Orthorhombic Sr2Au2AsPO8 from first principles

This crystal was modelled from SrAgAsO4 (Cmcm; itself a constructed crystal) by replacing 50% of the As by P in an ordered pattern, then replacing Ag by Au.

How was it computed?
We optimised the atoms and lattice with plane-wave r2SCAN in our DFT code, keeping the symmetry. For comparison we relaxed it with the hybrid HSE06 (our DFT code) and PBEsol (our DFT code).

Computing times, on virtual CPUs of a shared AMD EPYC server
Method | k-points | One run
r2SCAN (our DFT code) | 5×5×4 | 1.9 min on 1 CPU
PBEsol (our DFT code) | 5×5×4 | 68 s on 1 CPU
r2SCAN+D3(BJ) (our DFT code) | 5×5×4 | 78 s on 1 CPU
mBEEF (VASP) | 5×5×4 | not given
HSE06 (our DFT code) | 3×3×3 | 2 min on 1 CPU
One run is the wall time to compute the 14-atom cell from scratch, at fixed geometry with those k-points, plus any analysis of its bands, orbitals and charges, which differs between methods. Semilocal runs correct the energies, forces and stresses of HSE06 (our DFT code) for a coarse k-mesh, and a single run's time leaves them out.

The formation energy's elemental references include orthorhombic P. The HSE06 k-mesh is coarse, which can put its gap about 0.05 eV off.

Where are the atoms?
data_Sr2Au2AsPO8
_symmetry_space_group_name_H-M 'Amm2'
_symmetry_Int_Tables_number 38
_cell_length_a 6.706
_cell_length_b 6.204
_cell_length_c 9.932
_cell_angle_alpha 90
_cell_angle_beta 90
_cell_angle_gamma 90
loop_
_atom_site_label
_atom_site_fract_x
_atom_site_fract_y
_atom_site_fract_z
O1 0.3033 0 0.7478
O2 0.1846 0 0.2612
O3 0 0.2028 0.4473
O4 0.5 0.2794 0.0409
P1 0 0 0.3582
As1 0.5 0 0.6395
Sr1 0.2436 0 0.0025
Au1 0 0 0.71
Au2 0.5 0 0.293

What does the calculation predict?
Property | Method and value
Band gap (eV) | r2SCAN gives 1.78, HSE06 gives 2.80, PBEsol gives 1.34
Formation energy (eV/atom) | r2SCAN gives −1.920, HSE06 gives −1.812, PBEsol gives −1.782
Volume per atom (Å³) | r2SCAN gives 14.76, HSE06 gives 14.85, PBEsol gives 14.55
Bulk modulus (GPa) | HSE06 gives 90

In r2SCAN the gap is indirect; the valence edge is mainly Au d and O p.

What is known of its stability?
At 0 K, r2SCAN finds a vibration that is very soft or unstable, though HSE06 finds no imaginary vibration at the zone centre.